Relaxed structures: Im-3m Li(110) on P6/mmm TaB2(10-12)

9 cells of Li(110) on 4 of TaB2(10-12), with [1-1-1] along [5-4-1-3]; the film is strained by +3.6% and −2.6% in the plane and −1.1% along its normal. The learned potential PET-MAD placed the film on the substrate, for up to three pairs of terminations. DFT then relaxed up to 6 Å on each side of the interface, with the rest of the substrate held and the rest of the film rigid, and the same atoms of each slab alone.

The interface (B64Li45Ta32), relaxed in r2SCAN+rVV10:
141
Lattice="6.1639 6.2812 0 -6.1639 6.2812 0 0 0 34.56" pbc="T T F"
Ta -0.002 0.583 6.516
Ta -3.084 6.864 6.516
Ta -0.002 6.864 6.516
Ta 3.08 6.864 6.516
B -3.081 4.513 6.862
B 0.001 4.513 6.862
B 3.083 4.513 6.862
B 0.001 10.794 6.862
B -4.622 5.202 7.026
B -1.54 5.202 7.026
B 1.541 5.202 7.026
B 4.624 5.202 7.026
Ta -1.54 2.939 7.789
Ta 1.542 2.939 7.789
Ta -1.54 9.221 7.789
Ta 1.542 9.221 7.789
B -4.623 6.803 8.229
B -1.541 6.803 8.229
B 1.541 6.803 8.229
B 4.623 6.803 8.229
B 0 1.305 8.677
B -3.082 7.587 8.677
B 0 7.587 8.677
B 3.082 7.587 8.677
Ta -3.081 5.213 9.16
Ta 0.001 5.213 9.16
Ta 3.083 5.213 9.16
Ta 0.001 11.495 9.16
B 0 2.84 9.62
B -3.082 9.121 9.62
B 0 9.121 9.62
B 3.082 9.121 9.62
B -1.541 3.607 10.077
B 1.541 3.607 10.077
B -1.541 9.889 10.077
B 1.541 9.889 10.077
Ta -4.622 7.504 10.53
Ta -1.54 7.504 10.53
Ta 1.542 7.504 10.53
Ta 4.624 7.504 10.53
B -4.623 5.125 11.01
B -1.541 5.125 11.01
B 1.541 5.125 11.01
B 4.623 5.125 11.01
B -3.082 5.874 11.478
B 0 5.874 11.478
B 3.082 5.874 11.478
B 0 12.155 11.478
Ta -3.082 3.484 11.963
Ta 0.002 3.485 11.97
Ta 3.082 3.484 11.972
Ta -0.002 9.766 11.97
B 0.001 1.112 12.408
B -3.082 7.394 12.414
B -0.001 7.393 12.408
B 3.082 7.395 12.405
B -1.541 1.871 12.867
B 1.543 1.872 12.877
B -1.544 8.153 12.876
B 1.541 8.152 12.866
Ta -4.623 5.774 13.331
Ta -1.541 5.774 13.33
Ta 1.544 5.77 13.335
Ta 4.62 5.77 13.336
B -1.539 3.407 13.821
B 1.545 3.407 13.838
B -1.545 9.688 13.837
B 1.538 9.688 13.82
B -3.082 4.172 14.28
B 0.004 4.172 14.289
B 3.082 4.169 14.315
B -0.004 10.454 14.289
Ta 0 1.777 14.718
Ta -3.082 8.065 14.746
Ta -0.001 8.057 14.716
Ta 3.082 8.06 14.714
B -3.083 5.705 15.322
B 0.003 5.704 15.332
B 3.083 5.705 15.326
B -0.004 11.987 15.335
B -4.627 6.446 15.775
B -1.538 6.444 15.771
B 1.542 6.455 15.778
B 4.621 6.457 15.782
Ta -1.54 4.042 16.013
Ta 1.538 10.322 16.012
Ta 1.529 4.035 16.058
Ta -1.525 10.316 16.057
B -1.538 7.996 16.648
B -1.546 1.747 16.655
B 1.534 1.718 16.659
B 1.54 8.025 16.65
B -0.01 2.463 16.992
B 0.005 8.738 16.991
B 3.078 8.787 16.976
B -3.081 8.745 17.067
Li 3.072 6.593 17.51
Li -0.071 0.146 17.634
Li -3.087 6.419 17.583
Li 0.074 6.404 17.619
Li -1.578 2.795 18.688
Li 3.171 4.279 18.682
Li 1.532 9.058 18.675
Li 1.415 2.372 18.751
Li -1.414 8.525 18.755
Li -1.628 5.538 20.619
Li -0.51 10.784 20.695
Li 1.072 4.445 20.815
Li -4.459 6.379 20.756
Li 3.28 6.473 20.791
Li 0.384 7.619 21.045
Li -0.534 1.964 21.16
Li -2.789 8.765 21.16
Li 2.707 9.635 21.175
Li 1.441 2.297 23.328
Li -1.298 3.693 23.328
Li 3.496 4.391 23.328
Li -4.038 5.089 23.328
Li 0.756 5.787 23.328
Li 5.55 6.485 23.328
Li -1.983 7.183 23.328
Li 2.811 7.881 23.328
Li 0.071 9.277 23.328
Li -0.956 1.95 25.721
Li 1.099 4.044 25.721
Li -1.641 5.439 25.721
Li 3.154 6.138 25.721
Li -4.38 6.835 25.721
Li 0.414 7.533 25.721
Li -2.325 8.929 25.721
Li 2.469 9.627 25.721
Li -0.271 11.023 25.721
Li 1.436 2.3 28.06
Li -1.303 3.696 28.06
Li 3.491 4.394 28.06
Li -4.043 5.091 28.06
Li 0.751 5.789 28.06
Li 5.545 6.487 28.06
Li -1.988 7.185 28.06
Li 2.806 7.883 28.06
Li 0.066 9.279 28.06

The strained slab of Im-3m Li(110) alone (Li45), relaxed in r2SCAN+rVV10:
45
Lattice="6.1639 6.2812 0 -6.1639 6.2812 0 0 0 23.04" pbc="T T F"
Li 1.422 2.276 6.791
Li -1.318 3.672 6.791
Li 3.476 4.37 6.791
Li -4.057 5.067 6.791
Li 0.737 5.765 6.791
Li 5.531 6.463 6.791
Li -2.003 7.161 6.791
Li 2.792 7.859 6.791
Li 0.052 9.255 6.791
Li -0.969 1.926 9.128
Li 1.086 4.02 9.128
Li -1.653 5.416 9.128
Li 3.141 6.114 9.128
Li -4.393 6.811 9.128
Li 0.401 7.51 9.128
Li -2.338 8.905 9.128
Li 2.456 9.603 9.128
Li -0.284 10.999 9.128
Li 1.428 2.273 11.517
Li -1.312 3.669 11.517
Li 3.482 4.367 11.517
Li -4.051 5.065 11.517
Li 0.743 5.763 11.517
Li 5.537 6.46 11.517
Li -1.997 7.158 11.517
Li 2.798 7.856 11.517
Li 0.058 9.252 11.517
Li -0.969 1.925 13.91
Li 1.086 4.019 13.91
Li -1.654 5.415 13.91
Li 3.14 6.113 13.91
Li -4.393 6.811 13.91
Li 0.401 7.509 13.91
Li -2.339 8.905 13.91
Li 2.455 9.602 13.91
Li -0.284 10.998 13.91
Li 1.423 2.275 16.249
Li -1.317 3.671 16.249
Li 3.477 4.369 16.249
Li -4.056 5.067 16.249
Li 0.738 5.765 16.249
Li 5.532 6.463 16.249
Li -2.002 7.16 16.249
Li 2.792 7.858 16.249
Li 0.053 9.254 16.249

The interface (B64Li45Ta32), relaxed in r2SCAN+rVV10:
141
Lattice="6.1639 6.2812 0 -6.1639 6.2812 0 0 0 34.56" pbc="T T F"
B -3.08 4.449 6.683
B 0.002 4.449 6.683
B 3.084 4.449 6.683
B 0.002 10.73 6.683
B -4.621 5.237 6.936
B -1.539 5.237 6.936
B 1.543 5.237 6.936
B 4.625 5.237 6.936
Ta -1.54 2.974 7.512
Ta 1.542 2.974 7.512
Ta -1.54 9.255 7.512
Ta 1.542 9.255 7.512
B -4.622 6.805 7.736
B -1.54 6.805 7.736
B 1.542 6.805 7.736
B 4.624 6.805 7.736
B 0.001 1.267 8.189
B -3.081 7.548 8.189
B 0.001 7.548 8.189
B 3.083 7.548 8.189
Ta -3.081 5.211 8.869
Ta 0.001 5.211 8.869
Ta 3.083 5.211 8.869
Ta 0.001 11.492 8.869
B 0 2.789 9.298
B -3.082 9.07 9.298
B 0 9.07 9.298
B 3.082 9.07 9.298
B -1.541 3.577 9.761
B 1.541 3.577 9.761
B -1.541 9.858 9.761
B 1.541 9.858 9.761
Ta -4.622 7.479 10.194
Ta -1.54 7.479 10.194
Ta 1.542 7.479 10.194
Ta 4.624 7.479 10.194
B -4.623 5.116 10.695
B -1.541 5.116 10.695
B 1.541 5.116 10.695
B 4.623 5.116 10.695
B -3.082 5.878 11.154
B 0 5.878 11.154
B 3.082 5.878 11.154
B 0 12.159 11.154
Ta -3.082 3.489 11.607
Ta 0 3.489 11.607
Ta 3.082 3.489 11.607
Ta 0 9.771 11.607
B 0.001 1.103 12.085
B -3.081 7.384 12.088
B 0 7.384 12.087
B 3.082 7.384 12.087
B -1.541 1.854 12.55
B 1.542 1.854 12.55
B -1.54 8.135 12.553
B 1.54 8.134 12.552
Ta -4.621 5.746 13.021
Ta -1.541 5.748 13.022
Ta 1.541 5.745 13.023
Ta 4.622 5.746 13.02
B -1.541 3.382 13.484
B 1.541 3.382 13.484
B -1.541 9.662 13.485
B 1.541 9.663 13.484
B -3.082 4.127 13.964
B 0 4.127 13.963
B 3.082 4.125 13.965
B 0 10.405 13.963
Ta 0.002 1.753 14.412
Ta -3.082 8.034 14.416
Ta 0.001 8.033 14.419
Ta 3.08 8.033 14.412
B -3.081 5.67 14.901
B 0 5.67 14.895
B 3.082 5.668 14.897
B 0.001 11.948 14.886
B -4.62 6.425 15.349
B 4.622 6.424 15.345
B -1.542 6.426 15.358
B 1.542 6.425 15.354
Ta -1.543 4.041 15.762
Ta 1.541 4.041 15.769
Ta -1.54 10.321 15.765
Ta 1.541 10.321 15.765
B -1.541 1.731 16.36
B 1.54 1.734 16.371
B -1.542 8.017 16.386
B 1.545 8.014 16.38
B -0.003 2.444 16.76
B -3.085 8.724 16.77
B 0.003 8.723 16.776
B 3.085 8.723 16.765
Ta -0.001 0.164 17.068
Ta -3.087 6.449 17.102
Ta 3.091 6.445 17.094
Ta 0.003 6.452 17.084
Li -0.066 4.114 18.345
Li -3.067 4.093 18.392
Li 3.063 4.087 18.4
Li -0.004 10.34 18.392
Li -1.541 2.103 18.496
Li 1.495 2.094 18.519
Li 1.574 8.308 18.548
Li -1.558 8.353 18.553
Li -4.839 5.905 19.835
Li 4.857 6.075 19.761
Li 1.496 5.659 20.047
Li -1.378 6.065 19.978
Li 3.148 7.663 20.857
Li -3.394 7.851 20.889
Li 0.256 8.64 20.942
Li -0.154 2.933 20.96
Li -3.157 4.21 21.102
Li -2.213 10.246 21.066
Li -0.213 1.317 23.215
Li 1.842 3.411 23.215
Li -0.898 4.807 23.215
Li 3.897 5.505 23.215
Li -3.637 6.202 23.215
Li 1.157 6.9 23.215
Li -1.583 8.296 23.215
Li 3.212 8.994 23.215
Li 0.472 10.39 23.215
Li -0.555 3.063 25.608
Li -3.294 4.459 25.608
Li 1.5 5.157 25.608
Li -1.24 6.553 25.608
Li 3.554 7.251 25.608
Li -3.979 7.949 25.608
Li 0.815 8.646 25.608
Li -1.925 10.042 25.608
Li 0.13 12.136 25.608
Li -0.218 1.319 27.947
Li 1.837 3.413 27.947
Li -0.903 4.809 27.947
Li 3.891 5.507 27.947
Li -3.642 6.205 27.947
Li 1.152 6.902 27.947
Li -1.588 8.298 27.947
Li 3.207 8.996 27.947
Li 0.467 10.392 27.947
